Relaxed structures: Im-3 IrAs3(100) on Fm-3m NaBr(100)

1 cell of IrAs3(100) on 4 of NaBr(100), with [010] along [011]; the film is strained by −1.9% and −1.9% in the plane and +1.1% along its normal. The learned potential PET-MAD placed the film on the substrate, for up to three pairs of terminations. DFT then relaxed up to 6 Å on each side of the interface, with the rest of the substrate held and the rest of the film rigid, and the same atoms of each slab alone.

The interface (72 As, 28 Br, 24 Ir and 28 Na atoms), relaxed in r2SCAN+rVV10:
152
Lattice="8.3299 0 0 0 8.3299 0 0 0 60.48" pbc="T T F"
Br 2.084 2.077 7.392
Br 6.249 2.077 7.392
Br 2.084 6.242 7.392
Br 6.249 6.242 7.392
Na 0.003 4.162 7.522
Na 4.168 4.162 7.522
Na 0.003 8.327 7.522
Na 4.168 8.327 7.522
Na 2.091 2.085 10.383
Na 6.256 2.085 10.383
Br 0 4.162 10.42
Br 4.165 4.162 10.42
Na 2.091 6.25 10.383
Na 6.256 6.25 10.383
Br 0 8.327 10.42
Br 4.165 8.327 10.42
Na 0 0 13.353
Na 4.165 0 13.353
Br 2.083 2.083 13.353
Br 6.247 2.083 13.353
Na 0 4.165 13.353
Na 4.165 4.165 13.353
Br 2.083 6.247 13.353
Br 6.247 6.247 13.353
Br 0 0 16.298
Br 4.165 0 16.298
Na 2.083 2.083 16.298
Na 6.247 2.083 16.298
Br 0 4.165 16.298
Br 4.165 4.165 16.298
Na 2.083 6.247 16.298
Na 6.247 6.247 16.298
Na 0 0 19.243
Na 4.165 0 19.243
Br 2.083 2.083 19.243
Br 6.247 2.083 19.243
Na 0 4.165 19.243
Na 4.165 4.165 19.243
Br 2.083 6.247 19.243
Br 6.247 6.247 19.243
Br 0 0.003 22.207
Br 4.165 0.002 22.168
Na 2.072 2.09 22.217
Na 6.259 2.089 22.216
Br 0 4.178 22.208
Br 4.165 4.179 22.158
Na 2.07 6.256 22.233
Na 6.26 6.256 22.233
Na 4.165 4.215 25.005
Na 4.165 8.315 25.03
Na 0 0.025 25.163
Br 2.073 2.103 25.174
Br 6.258 2.104 25.173
Na 0 4.176 25.165
Br 2.081 6.266 25.24
Br 6.249 6.266 25.241
As 4.17 0.964 27.955
As 4.169 3.42 27.956
As 0.004 5.1 28.595
As 0.005 7.619 28.583
As 3.05 6.359 28.97
As 5.288 6.358 28.973
Ir 2.126 0.118 29.513
Ir 6.213 0.116 29.514
Ir 2.125 4.269 29.512
Ir 6.213 4.268 29.513
As 1.209 2.193 30.267
As 7.129 2.192 30.268
As 4.17 0.951 30.534
As 4.169 3.436 30.535
As 1.281 5.127 31.632
As 7.058 5.126 31.634
As 1.281 7.591 31.631
As 7.058 7.591 31.632
As 1.212 2.192 32.882
As 7.128 2.194 32.884
As 4.169 0.934 32.963
As 4.169 3.454 32.965
Ir 2.087 0.108 33.794
Ir 6.251 0.113 33.796
Ir 2.086 4.276 33.796
Ir 6.253 4.275 33.799
As 0.005 5.091 34.715
As 2.962 6.352 34.658
As 5.38 6.365 34.657
As 0.004 7.628 34.711
As 2.902 0.966 35.944
As 5.46 0.985 35.944
As 2.873 3.399 35.944
As 5.434 3.419 35.943
As 0.002 5.094 37.174
As 2.962 6.353 37.231
As 5.382 6.361 37.23
As 0.005 7.634 37.173
Ir 2.087 0.11 38.093
Ir 6.251 0.112 38.09
Ir 2.086 4.278 38.091
Ir 6.253 4.273 38.089
As 4.17 0.926 39.009
As 1.215 2.2 38.951
As 7.127 2.187 38.953
As 4.169 3.463 39.005
As 1.295 5.149 40.238
As 7.067 5.131 40.238
As 1.269 7.584 40.237
As 7.038 7.564 40.238
As 4.167 0.929 41.468
As 1.217 2.196 41.525
As 7.127 2.188 41.525
As 4.17 3.47 41.468
Ir 2.087 0.108 42.383
Ir 6.251 0.113 42.385
Ir 2.086 4.276 42.384
Ir 6.253 4.275 42.388
As 2.962 6.352 43.247
As 5.38 6.365 43.245
As 0.005 5.091 43.303
As 0.004 7.628 43.3
As 2.902 0.966 44.532
As 5.46 0.985 44.532
As 2.873 3.399 44.533
As 5.434 3.419 44.531
As 0.002 5.094 45.763
As 2.962 6.353 45.819
As 5.382 6.361 45.819
As 0.005 7.634 45.762
Ir 2.087 0.11 46.682
Ir 6.251 0.112 46.679
Ir 2.086 4.278 46.679
Ir 6.253 4.273 46.677
As 1.215 2.2 47.54
As 7.127 2.187 47.541
As 4.166 0.93 47.609
As 4.168 3.456 47.604
As 1.278 5.138 48.804
As 7.074 5.125 48.804
As 1.278 7.579 48.803
As 7.073 7.583 48.806
As 4.186 0.952 50.077
As 1.227 2.189 50.105
As 7.144 2.189 50.099
As 4.188 3.433 50.074
Ir 6.295 0.072 50.862
Ir 2.088 4.276 50.949
Ir 6.297 4.311 50.863
Ir 2.086 0.106 50.953
As 3.062 6.356 51.414
As 5.323 6.356 51.549
As 0.006 5.172 51.783
As 0.002 7.548 51.797
As 2.972 1.075 53.082
As 2.993 3.318 53.078

The strained slab of Im-3 IrAs3(100) alone (72 As and 24 Ir atoms), relaxed in r2SCAN+rVV10:
96
Lattice="8.3299 0 0 0 8.3299 0 0 0 38.4" pbc="T T F"
As 4.17 0.99 6.633
As 4.169 3.417 6.633
As 0.005 5.139 7.321
As 0.005 7.598 7.319
As 3.058 6.368 7.675
As 5.283 6.368 7.677
Ir 2.131 0.131 8.213
Ir 6.21 0.131 8.213
Ir 2.131 4.275 8.213
Ir 6.21 4.275 8.214
As 1.211 2.203 8.976
As 7.129 2.203 8.977
As 4.17 0.965 9.231
As 4.17 3.442 9.232
As 1.282 5.135 10.33
As 7.059 5.135 10.332
As 1.282 7.6 10.33
As 7.059 7.601 10.331
As 1.212 2.202 11.586
As 7.129 2.204 11.587
As 4.17 0.946 11.664
As 4.17 3.461 11.665
Ir 2.088 0.118 12.496
Ir 6.252 0.123 12.498
Ir 2.087 4.286 12.497
Ir 6.253 4.284 12.5
As 0.006 5.1 13.416
As 2.963 6.362 13.36
As 5.381 6.374 13.358
As 0.005 7.638 13.412
As 2.903 0.976 14.645
As 5.46 0.994 14.645
As 2.874 3.409 14.645
As 5.435 3.429 14.644
As 0.003 5.104 15.875
As 2.963 6.362 15.932
As 5.383 6.371 15.932
As 0.006 7.644 15.875
Ir 2.088 0.119 16.795
Ir 6.252 0.121 16.791
Ir 2.087 4.288 16.792
Ir 6.253 4.283 16.79
As 4.171 0.935 17.71
As 1.216 2.209 17.652
As 7.128 2.197 17.654
As 4.17 3.473 17.707
As 7.068 5.141 18.939
As 1.296 5.159 18.939
As 1.27 7.594 18.938
As 7.039 7.574 18.94
As 4.168 0.939 20.17
As 1.218 2.206 20.226
As 7.128 2.197 20.226
As 4.171 3.479 20.169
Ir 2.088 0.118 21.084
Ir 6.252 0.123 21.086
Ir 2.087 4.286 21.086
Ir 6.253 4.284 21.089
As 2.963 6.362 21.948
As 5.381 6.374 21.947
As 0.006 5.1 22.005
As 0.005 7.638 22.001
As 2.903 0.976 23.234
As 5.46 0.994 23.234
As 2.874 3.409 23.234
As 5.435 3.429 23.233
As 0.003 5.104 24.464
As 2.963 6.362 24.52
As 5.383 6.371 24.52
As 0.006 7.644 24.463
Ir 2.088 0.119 25.383
Ir 6.252 0.121 25.38
Ir 2.087 4.288 25.381
Ir 6.253 4.283 25.379
As 1.216 2.209 26.241
As 7.128 2.197 26.243
As 4.167 0.94 26.31
As 4.169 3.465 26.305
As 1.279 5.147 27.505
As 7.075 5.135 27.505
As 1.279 7.588 27.505
As 7.074 7.593 27.508
As 4.186 0.961 28.779
As 1.228 2.199 28.806
As 7.145 2.198 28.8
As 4.189 3.442 28.775
Ir 6.296 0.081 29.564
Ir 6.298 4.321 29.564
Ir 2.087 0.115 29.654
Ir 2.089 4.285 29.651
As 3.063 6.365 30.116
As 5.324 6.365 30.251
As 0.006 5.181 30.484
As 0.003 7.558 30.498
As 2.973 1.084 31.783
As 2.994 3.327 31.78
